Relaxed surfaces of NiLi2As6Cu3Ca6 (P-62m)

Miller indices refer to the conventional cell with roughly a = 7.4 Å, c = 8.0 Å. A slab's termination, or an adsorbate's site, needn't be the most stable one. Unless it was free, the lattice is the bulk crystal's, which may come from another functional.

A (10-10) slab (12 As, 12 Ca, 6 Cu, 4 Li and 2 Ni atoms), relaxed in r2SCAN+rVV10:
36
Lattice="7.2173 0 0 0 7.8838 0 0 0 25.4647" pbc="T T F"
Li 1.052 1.758 6.428
As 7.014 3.849 7.388
As 2.554 0.049 7.485
Ca 4.758 5.967 7.691
Ca 4.74 1.949 7.755
Cu 2.079 3.902 7.783
Ca 1.143 6.048 9.409
Ni 3.553 0.012 9.588
Ca 1.157 1.877 9.602
Cu 6.036 3.934 9.603
As 3.584 3.988 9.574
As 5.934 7.872 9.578
Ca 4.749 1.959 11.616
Cu 2.338 3.973 11.647
Ca 4.736 5.926 11.643
As 2.403 7.866 11.635
As 7.173 3.968 11.69
Li 7.179 7.8 11.66
As 3.564 3.917 13.727
As 6.012 0.019 13.782
Li 3.57 0.085 13.758
Ca 1.127 1.959 13.774
Cu 5.946 3.912 13.77
Ca 1.141 5.926 13.802
As 2.325 0.013 15.84
As 7.193 3.897 15.843
Cu 2.428 3.951 15.814
Ca 4.766 6.008 15.816
Ni 7.161 7.873 15.829
Ca 4.752 1.837 16.008
Cu 5.688 3.983 17.635
Ca 1.149 1.918 17.727
Ca 1.131 5.936 17.663
As 6.162 7.836 17.932
As 3.406 4.036 18.029
Li 4.66 6.127 18.989

A (11-21) slab (24 As, 24 Ca, 12 Cu, 8 Li and 4 Ni atoms), relaxed in r2SCAN+rVV10 with the first 27 atoms held:
72
Lattice="10.6885 0 0 3.3784 10.1405 0 0 0 28.0552" pbc="T T F"
As 8.723 1.151 12.093
As 6.286 4.531 12.093
As 3.849 7.912 12.093
Ca 5.613 1.548 12.332
Ca 3.243 4.836 12.332
Ca 11.428 8.238 12.422
As 2.583 1.862 12.594
As 10.783 5.26 12.664
As 8.398 8.568 12.664
Li 11.63 3.247 13.734
Ni 9.193 6.627 13.734
Li 6.757 10.008 13.734
Ca 8.539 3.657 13.983
Ca 6.169 6.945 13.983
Ca 0.287 0.207 14.072
Cu 7.905 0.579 14.274
Cu 5.468 3.942 14.295
Cu 3.048 7.317 14.274
As 6.286 1.963 15.375
As 3.849 5.343 15.375
As 12.101 8.723 15.375
Ca 11.428 5.74 15.613
Ca 9.058 9.028 15.613
Ca 3.176 2.29 15.703
As 10.835 2.62 15.945
As 8.398 6.054 15.875
As 5.91 9.452 15.945
Ca 2.554 1.841 7.903
Cu 10.061 2.197 8.113
Cu 5.264 8.851 8.113
Cu 8.691 6.265 8.296
Li 11.03 5.158 8.508
Li 8.38 8.834 8.508
As 0.24 0.173 8.723
As 8.69 3.859 8.786
As 6.408 7.025 8.786
As 10.612 7.65 9.015
Ca 5.693 4.104 9.08
Ca 7.814 0.436 9.197
Ca 2.884 7.276 9.197
As 4.965 1.162 9.336
As 2.672 4.343 9.336
Ni 3.39 2.444 10.481
Ca 11.028 2.85 10.776
Ca 6.189 9.562 10.776
Ca 8.607 6.205 10.943
Cu 7.949 3.145 10.961
Cu 5.497 6.548 10.961
Cu 13.697 9.874 11.004
Ni 0.961 0.693 17.015
Li 9.167 4.048 17.106
Li 6.738 7.418 17.106
Ca 6.076 4.38 17.247
Ca 8.609 0.94 17.33
Ca 3.613 7.87 17.33
Cu 5.438 1.301 17.466
Cu 2.953 4.748 17.466
Cu 11.295 8.142 17.648
As 3.815 2.75 18.641
As 12.103 6.103 18.727
As 9.616 9.554 18.727
Ca 11.495 3.08 18.833
Ca 6.555 9.932 18.833
Ca 9.132 6.583 19.05
As 0.26 0.187 19.162
As 8.499 3.415 19.447
As 5.926 6.984 19.447
Ni 6.897 4.972 19.842
Ca 6.135 2.021 20.133
Ca 3.856 5.181 20.133
Li 9.334 1.295 20.533
Li 4.179 8.446 20.533

A (11-22) slab (24 As, 24 Ca, 12 Cu, 8 Li and 4 Ni atoms), relaxed in r2SCAN+rVV10 with the first 36 atoms held:
72
Lattice="10.6885 0 0 0 12.5007 0 0 0 23.9301" pbc="T T F"
Cu 1.272 0 10.221
As 6.61 2.039 10.228
Cu 1.288 4.153 10.204
As 6.662 6.25 10.172
Cu 1.288 8.348 10.204
As 6.61 10.462 10.228
Ca 3.58 2.026 10.637
Ca 8.906 4.224 10.62
Ca 8.906 8.277 10.62
Ca 3.58 10.474 10.637
Ca 8.84 0 10.693
Ca 3.514 6.25 10.71
Ni 5.815 0 11.097
As 0.471 2.083 11.097
Li 5.815 4.167 11.097
As 0.471 6.25 11.097
Li 5.815 8.334 11.097
As 0.471 10.417 11.097
As 4.225 0 12.833
Cu 9.54 2.097 12.865
As 4.173 4.211 12.89
Cu 9.524 6.25 12.883
As 4.173 8.29 12.89
Cu 9.54 10.404 12.865
Ca 6.47 2.026 13.282
Ca 1.144 4.224 13.299
Ca 1.144 8.277 13.299
Ca 6.47 10.474 13.282
Ca 1.077 0 13.372
Ca 6.403 6.25 13.355
As 8.723 0 13.758
Li 3.378 2.083 13.758
As 8.723 4.167 13.758
Ni 3.378 6.25 13.758
As 8.723 8.334 13.758
Li 3.378 10.417 13.758
As 8.968 4.237 7.636
As 8.968 8.264 7.636
As 9.11 0 7.685
Cu 3.447 2.082 7.691
Cu 3.434 6.25 7.729
Cu 3.447 10.419 7.691
Ca 0.4 2.082 7.955
Ca 0.386 6.25 7.992
Ca 0.4 10.419 7.955
Ca 6.015 4.245 8.095
Ca 6.015 8.256 8.095
Ca 5.941 0 8.244
Li 8.132 2.066 8.2
Li 8.132 10.435 8.2
As 2.817 0 8.282
As 2.9 4.162 8.361
Ni 8.157 6.25 8.357
As 2.9 8.338 8.361
Cu 7.079 0 15.539
Cu 7.179 4.152 15.583
As 1.783 6.25 15.587
Cu 7.179 8.349 15.583
As 1.654 2.162 15.656
As 1.654 10.339 15.656
Ca 9.33 1.983 15.84
Ca 9.308 6.25 15.769
Ca 9.33 10.518 15.84
Ca 4.25 4.264 15.901
Ca 4.25 8.237 15.901
Ni 1.258 0 16.149
Ca 4.148 0 16.109
As 6.271 2.089 16.301
As 6.271 10.412 16.301
As 6.412 6.25 16.41
Li 1.257 4.223 16.913
Li 1.257 8.277 16.913

A (10-11) slab (36 As, 36 Ca, 18 Cu, 12 Li and 6 Ni atoms), relaxed in r2SCAN+rVV10 with the first 44 atoms held:
108
Lattice="7.2173 0 0 0 20.1218 0 0 0 29.7482" pbc="T T F"
Ca 1.17 6.454 11.947
Ca 4.779 16.515 11.947
Li 0 3.589 12.408
As 2.431 3.562 12.443
As 6.04 13.623 12.443
Li 3.609 13.65 12.408
Ca 1.269 0.76 12.824
Ca 4.877 10.821 12.824
As 3.609 7.972 13.224
Cu 6.006 7.964 13.235
As 0 18.033 13.224
Cu 2.398 18.025 13.235
Ca 4.779 5.088 13.669
Ca 1.17 15.149 13.669
Ni 3.609 2.295 14.04
As 5.963 2.295 14.04
Ni 0 12.356 14.04
As 2.355 12.356 14.04
Ca 1.17 9.562 14.412
Ca 4.779 19.623 14.412
Cu 2.398 6.687 14.846
Cu 6.006 16.747 14.846
As 0 6.678 14.857
As 3.609 16.739 14.857
Ca 1.269 3.829 15.257
Ca 4.877 13.89 15.257
As 2.431 1.028 15.638
As 6.04 11.089 15.638
Li 0 1 15.673
Li 3.609 11.061 15.673
Ca 4.779 8.197 16.134
Ca 1.17 18.258 16.134
As 3.609 5.384 16.489
Cu 6.03 5.384 16.489
As 0 15.445 16.489
Cu 2.422 15.445 16.489
Ca 4.779 2.571 16.845
Ca 1.17 12.631 16.845
As 2.431 9.739 17.34
Li 0 9.767 17.306
Li 3.609 19.828 17.306
As 6.04 19.8 17.34
Ca 1.269 6.938 17.722
Ca 4.877 16.999 17.722
As 2.366 17.408 7.586
Li 1.665 19.938 7.62
Ca 1.024 14.785 7.934
Ca 4.702 4.512 8.095
As 3.524 1.802 8.233
As 7.208 11.965 8.294
Cu 5.761 1.523 8.596
Cu 2.207 11.686 8.679
Ca 1.278 8.935 8.825
Ca 4.714 18.867 8.757
As 2.449 6.231 8.942
Ni 3.58 16.149 9.006
As 5.91 16.186 9.173
Ni 0.226 5.889 9.278
Ca 1.251 3.285 9.507
Ca 4.846 13.356 9.49
As 0.08 0.478 9.927
Cu 6.106 10.542 9.865
Cu 2.483 0.489 9.975
As 3.714 10.54 9.982
Ca 4.842 7.733 10.318
Ca 1.21 17.759 10.313
As 5.973 4.91 10.699
As 2.468 14.951 10.68
Li 3.524 4.979 10.804
Li 0.01 14.903 10.767
Ca 4.738 2.012 11.286
Ca 1.135 12.069 11.292
As 0.006 9.212 11.552
Cu 2.437 9.281 11.594
As 3.621 19.313 11.611
Cu 6.037 19.321 11.562
Cu 2.428 4.037 18.098
As 3.618 14.139 18.07
As 0.022 4.142 18.155
Cu 6.011 14.168 18.167
Ca 1.138 1.219 18.501
Ca 4.742 11.304 18.531
Ni 3.595 8.468 18.925
Ni 0.016 18.546 18.921
As 2.365 18.621 19.026
As 5.97 8.448 19.128
Ca 4.732 5.67 19.264
Ca 1.185 15.765 19.4
As 3.758 2.776 19.7
Cu 2.438 12.942 19.739
As 0.042 12.851 19.752
Cu 6.146 2.887 19.875
Ca 5.026 0.059 20.118
Ca 1.318 10.109 20.081
As 5.995 17.288 20.405
As 2.491 7.083 20.598
Li 0.118 7.286 20.821
Ca 1.464 4.232 20.896
Li 3.611 17.483 20.942
Cu 2.291 1.527 21.012
Ca 4.636 14.637 21.042
Cu 5.737 11.888 21.172
As 0.046 1.512 21.5
Ca 4.391 8.995 21.54
As 3.47 11.697 21.522
Ca 0.899 18.66 21.757
Li 1.558 13.554 22.146
As 2.212 15.97 22.137

A (10-12) slab (24 As, 24 Ca, 12 Cu, 8 Li and 4 Ni atoms), relaxed in r2SCAN+rVV10 with the first 26 atoms held:
72
Lattice="7.2173 0 0 0 14.7791 0 0 0 28.3778" pbc="T T F"
Ca 1.17 1.447 11.946
Ca 4.779 8.823 11.925
Ni 0 4.206 12.522
As 2.355 4.206 12.522
As 3.609 11.595 12.522
Cu 6.03 11.595 12.522
Ca 1.17 6.964 13.097
Ca 4.779 14.367 13.118
Li 3.609 2.443 13.633
As 6.04 2.481 13.61
As 0 9.833 13.633
Cu 2.398 9.821 13.641
Ca 4.877 5.25 14.178
Ca 1.269 12.653 14.199
Li 0 0.681 14.745
As 3.609 8.071 14.745
Cu 6.006 8.082 14.737
As 2.431 0.644 14.768
Ca 1.17 3.536 15.259
Ca 4.779 10.939 15.28
As 0 6.308 15.856
Cu 2.422 6.308 15.856
Ni 3.609 13.698 15.856
As 5.963 13.698 15.856
Ca 4.779 1.678 16.432
Ca 1.17 9.08 16.453
Ca 4.785 1.369 7.709
Li 0.674 9.733 7.749
As 3.587 3.998 8.112
As 2.415 11.449 8.24
Cu 5.87 3.802 8.478
Ca 4.55 6.78 8.653
Ca 1.305 13.993 8.789
As 0.09 2.013 9.008
Ni 3.433 9.552 9.033
Cu 2.455 2.115 9.15
As 5.783 9.466 9.154
Ca 1.273 4.83 9.835
Ca 4.762 12.145 9.775
Li 0.001 7.723 10.034
As 3.653 0.324 10.249
Cu 6.041 0.314 10.227
As 2.41 7.811 10.286
Ca 1.183 10.551 10.825
Ca 4.831 3.16 10.982
As 6.089 5.893 11.3
Li 3.626 5.998 11.428
Cu 2.417 13.326 11.375
As 7.208 13.393 11.433
As 3.6 4.511 16.945
Li 0.017 11.906 16.949
Cu 6.026 4.577 17.003
As 2.48 12.01 17.078
Ca 1.223 14.743 17.396
Ca 4.792 7.353 17.553
As 0.044 2.8 18.128
As 6.019 10.093 18.092
Cu 2.432 2.81 18.151
Li 3.61 10.18 18.344
Ca 4.882 13.074 18.543
Ca 1.154 5.759 18.602
Cu 6.064 1.009 19.228
As 2.174 8.438 19.224
Ni 7.041 8.351 19.345
As 3.698 1.111 19.37
Ca 4.913 3.911 19.589
Ca 0.941 11.124 19.725
Cu 2.262 14.101 19.899
As 6.023 6.455 20.138
As 7.196 13.905 20.266
Li 4.282 8.17 20.629
Ca 1.176 1.756 20.669

A (30-34) slab (48 As, 48 Ca, 24 Cu, 16 Li and 8 Ni atoms), relaxed in r2SCAN+rVV10 with the first 72 atoms held:
144
Lattice="7.2173 0 0 0 34.416 0 0 0 25.1389" pbc="T T F"
Ca 1.17 2.6 10.392
Ni 0 5.418 10.422
As 2.355 5.418 10.422
Cu 2.398 11.144 10.431
As 0 11.154 10.422
Ca 1.269 14.03 10.431
Li 0 16.89 10.422
Ca 1.17 19.791 10.374
As 0 22.626 10.422
Cu 2.422 22.626 10.422
Li 0 28.362 10.422
As 2.431 28.394 10.391
Ca 1.269 31.221 10.413
As 0 34.098 10.422
Cu 2.398 34.108 10.412
Ca 1.17 8.236 10.452
As 2.431 16.858 10.452
Ca 1.17 25.461 10.47
As 6.04 3.937 11.823
Ca 4.877 6.764 11.845
Cu 6.006 9.65 11.844
Ca 4.779 12.558 11.823
Ca 4.779 29.749 11.805
Ca 4.779 1.004 11.902
Li 3.609 3.904 11.854
As 3.609 9.64 11.854
Ni 3.609 15.376 11.854
As 5.963 15.376 11.854
Ca 4.779 18.194 11.884
As 3.609 21.112 11.854
Cu 6.006 21.102 11.863
Ca 4.877 23.989 11.863
Li 3.609 26.848 11.854
As 6.04 26.816 11.884
As 3.609 32.584 11.854
Cu 6.03 32.584 11.854
Ca 1.17 5.292 13.237
Li 0 2.391 13.285
As 2.431 2.359 13.316
As 0 8.127 13.285
Cu 2.422 8.127 13.285
Ca 1.17 10.962 13.334
Li 0 13.863 13.285
As 2.431 13.895 13.255
Ca 1.269 16.722 13.276
As 0 19.599 13.285
Cu 2.398 19.609 13.276
Ca 1.17 22.517 13.255
Ni 0 25.335 13.285
As 2.355 25.335 13.285
Ca 1.17 28.153 13.316
As 0 31.071 13.285
Cu 2.398 31.061 13.295
Ca 1.269 33.947 13.294
Ni 3.609 0.877 14.717
As 5.963 0.877 14.717
Ca 4.779 3.695 14.747
As 3.609 6.613 14.717
Cu 6.006 6.603 14.727
Ca 4.877 9.49 14.726
Li 3.609 12.349 14.717
As 6.04 12.317 14.748
Ca 4.779 15.25 14.669
As 3.609 18.085 14.717
Cu 6.03 18.085 14.717
Li 3.609 23.821 14.717
As 6.04 23.854 14.687
Ca 4.877 26.681 14.708
As 3.609 29.557 14.717
Cu 6.006 29.567 14.708
Ca 4.779 32.475 14.687
Ca 4.779 20.921 14.765
Li 7.033 31.102 7.09
Li 7.057 8.186 7.184
As 0.003 2.647 7.419
As 7.189 14.254 7.543
As 2.254 20.013 7.479
As 7.202 25.735 7.543
As 2.201 8.55 7.572
Ca 0.917 17.034 7.556
Ca 1.206 22.706 7.649
As 2.258 31.352 7.571
Ca 1.336 11.295 7.66
Ni 0.077 19.683 7.735
Ca 1.205 28.432 7.7
Ca 1.355 34.201 7.682
Cu 2.259 2.474 7.798
Ca 0.998 5.422 7.792
Cu 2.233 13.998 7.802
Cu 2.221 25.409 7.83
Li 3.572 6.861 8.634
Li 3.567 18.319 8.628
Ni 3.531 29.84 8.808
Cu 6.105 1.088 8.865
As 3.711 12.592 8.925
Cu 6.1 12.596 8.891
Cu 6.085 24.121 8.915
Ca 4.85 26.985 8.938
As 5.904 29.859 8.926
As 3.731 1.155 8.996
Ca 4.989 3.954 9.017
As 5.985 6.894 9.04
Ca 4.64 9.72 9.043
As 5.944 18.428 9.043
Ca 4.774 21.21 8.957
As 3.708 24.113 9.003
Ca 4.839 15.39 9.101
Ca 4.659 32.607 9.07
Ca 1.23 25.321 16.038
Ca 1.381 2.341 16.122
As 0.122 5.14 16.143
Ca 1.05 8.104 16.069
As 0.099 16.599 16.136
As 2.335 22.284 16.096
Ca 1.031 30.991 16.096
As 2.376 33.817 16.099
As 2.295 10.852 16.213
Ca 1.241 13.726 16.201
Cu 2.476 16.59 16.224
Ca 1.165 19.501 16.182
As 0.102 28.119 16.214
Cu 2.491 28.116 16.248
Cu 2.497 5.207 16.274
Ni 7.14 10.872 16.331
Li 7.176 22.392 16.511
Li 7.181 33.85 16.505
Ca 4.606 0.873 17.347
Cu 5.867 3.822 17.341
Cu 5.83 15.302 17.308
Cu 5.842 26.713 17.337
Ca 4.814 12.279 17.439
Ni 3.686 21.028 17.404
Ca 4.963 6.511 17.456
Ca 4.815 18.005 17.49
Ca 4.945 29.416 17.479
As 5.866 9.359 17.568
As 3.593 14.976 17.596
Ca 4.526 23.678 17.583
As 3.58 26.458 17.595
As 5.809 32.161 17.567
As 3.612 3.649 17.719
As 5.863 20.698 17.66
Li 3.424 9.609 18.049
Li 3.449 32.526 17.955

A (21-31) slab (30 As, 30 Ca, 15 Cu, 10 Li and 5 Ni atoms), relaxed in r2SCAN+rVV10 with the first 37 atoms held:
90
Lattice="10.6885 0 0 -1.495 14.7033 0 0 0 27.7405" pbc="T T F"
Ca 3.243 7.33 11.569
As 0.095 7.817 11.798
Li 6.757 12.684 11.782
Ca 3.665 13.091 12.036
Cu 0.595 13.498 12.149
As 8.723 3.685 12.159
Ca 5.613 4.125 12.303
As 2.583 4.49 12.488
Ni 9.193 9.389 12.536
Ca 6.169 9.754 12.708
As 0.471 0.39 12.913
Cu 3.048 10.182 12.908
Ca 8.05 0.782 13.16
As 5.02 1.157 13.323
Li 0.942 6.094 13.291
Ca 8.539 6.55 13.441
Cu 5.468 6.897 13.683
As 1.413 11.799 13.668
Ca 9.058 12.149 13.832
Li 3.378 2.799 14.045
As 5.91 12.636 14.061
Ca 0.287 3.206 14.299
Cu 7.905 3.614 14.412
As 3.849 8.504 14.422
Ca 0.74 8.944 14.566
As 8.398 9.308 14.751
Ni 4.32 14.208 14.799
Ca 1.295 14.573 14.971
Cu 10.358 0.297 15.171
As 6.286 5.209 15.176
Ca 3.176 5.6 15.423
As 0.147 5.976 15.586
Li 6.757 10.913 15.554
Ca 3.665 11.368 15.704
As 8.723 1.914 15.931
Cu 0.595 11.715 15.946
Ca 5.68 2.264 16.095
Li 0.381 6.512 7.731
Ca 2.557 3.436 7.851
Cu 9.965 3.961 8.056
As 8.626 5.78 8.337
Cu 1.862 0.549 8.725
Ca 5.603 5.731 8.708
As 2.67 6.153 8.75
As 0.22 2.104 9.029
Li 5.14 0.342 9.363
Ca 7.833 2.425 9.525
As 4.916 3.004 9.471
Cu 2.995 12.01 9.485
As 1.384 13.58 9.863
Ca 8.535 8.283 9.964
Ca 8.827 13.888 10.092
Cu 5.36 8.647 10.164
Ni 3.351 4.55 10.296
As 5.925 14.449 10.369
Ca 0.349 5.045 10.507
Cu 7.993 5.346 10.624
As 3.835 10.258 10.669
Ca 0.764 10.647 10.943
As 8.498 11.037 11.047
Ca 2.784 1.707 11.254
Cu 10.31 2.043 11.388
As 6.313 6.916 11.389
As 2.579 2.744 16.315
Li 9.266 7.694 16.367
Ca 6.126 8.011 16.48
Cu 2.954 8.384 16.625
Ca 6.578 13.767 16.714
As -1.019 13.353 16.764
As 3.556 14.153 16.996
Ni 0.946 4.324 17.06
Ca 8.66 4.8 17.28
Cu 5.529 5.116 17.411
As 1.416 10.037 17.533
Ca 9.109 10.523 17.69
Ca 0.368 1.523 17.789
Li 1.421 12.942 17.91
As 5.957 11.022 17.961
Cu 7.757 2.177 18.056
As 3.834 6.726 18.243
Ca 0.755 6.945 18.433
As 8.507 7.612 18.68
Li 4.49 12.862 18.839
Ca 3.217 3.876 18.914
Ni 6.913 9.202 18.913
Ca 3.868 9.477 19.085
As 6.302 3.608 19.162
As 0.296 4.05 19.283
Ca 6.266 6.453 19.878
Li 8.705 3.608 20.203

A (11-23) slab (30 As, 30 Ca, 15 Cu, 10 Li and 5 Ni atoms), relaxed in r2SCAN+rVV10 with the first 31 atoms held:
90
Lattice="12.5007 0 0 6.2504 13.3924 0 0 0 25.4941" pbc="T T F"
Ca 6.25 2.463 10.775
As 10.462 5.593 10.918
As 14.54 5.593 10.918
As 6.25 5.655 10.873
Li 4.167 4.641 11.611
Li 8.334 4.641 11.611
Ni 12.501 4.641 11.611
Ca 12.501 7.686 11.817
Ca 4.224 7.765 11.759
Ca 8.277 7.765 11.759
Cu 12.501 10.838 11.974
Cu 8.348 10.857 11.96
Cu 16.654 10.857 11.96
As 6.25 9.879 12.673
As 10.417 9.879 12.673
As 14.584 9.879 12.673
Ca 10.474 13.018 12.841
Ca 14.527 13.018 12.841
Ca 6.25 12.938 12.899
As 4.211 2.676 13.042
As 8.29 2.676 13.042
As 12.501 2.738 12.997
Li 2.083 1.724 13.735
Ni 6.25 1.724 13.735
Li 10.417 1.724 13.735
Ca 6.25 4.768 13.941
Ca 10.474 4.848 13.883
Ca 14.527 4.848 13.883
Cu 6.25 7.921 14.099
Cu 10.404 7.94 14.085
Cu 14.598 7.94 14.085
Ca 2.056 0.288 7.715
Ca 6.25 0.26 7.674
Ca 10.445 0.288 7.715
Cu 6.25 3.205 7.984
Cu 2.094 3.267 8.05
Cu 10.406 3.267 8.05
As 4.166 2.308 8.225
As 8.335 2.308 8.225
As 12.501 2.326 8.204
Ca 4.266 5.594 8.692
Ca 8.235 5.594 8.692
Ca 12.501 5.483 8.839
As 4.257 8.557 8.842
As 8.244 8.557 8.842
As 12.501 8.64 8.905
Li 10.415 7.574 9.234
Li 14.587 7.574 9.234
Ni 6.25 7.527 9.436
Ca 6.25 10.495 9.679
Ca 10.395 10.499 9.665
Ca 14.606 10.499 9.665
Cu 4.164 0.355 9.78
Cu 8.336 0.355 9.78
Cu 12.501 0.396 9.834
As 12.501 12.72 10.408
As 8.332 12.798 10.508
As 16.669 12.798 10.508
Ca 2.032 2.556 10.846
Ca 10.469 2.556 10.846
As 4.164 6.933 14.71
As 8.336 6.933 14.71
As 12.501 6.947 14.721
Ca 8.345 10.08 14.975
Ca 12.501 10.068 14.993
Ca 16.657 10.08 14.975
As 12.501 13.248 15.09
As 8.283 13.158 15.325
As 16.719 13.158 15.325
Ca 4.25 2.081 16.022
Ca 8.251 2.081 16.022
Ni 6.25 12.144 16.014
Ca 12.501 1.935 16.175
Cu 12.501 4.966 16.173
Cu 4.157 5.061 16.223
Cu 8.344 5.061 16.223
Li 10.575 12.247 16.345
Li 14.426 12.247 16.345
As 2.09 4.034 16.761
As 10.41 4.034 16.761
As 6.25 4.172 16.897
Ca 6.25 7.181 16.932
Ca 10.509 7.082 16.964
Ca 14.492 7.082 16.964
As 6.25 10.115 17.076
As 10.353 9.933 17.195
As 14.648 9.933 17.195
Li 8.259 11.505 17.74
Li 16.743 11.505 17.74
Ni 12.501 9.679 17.774
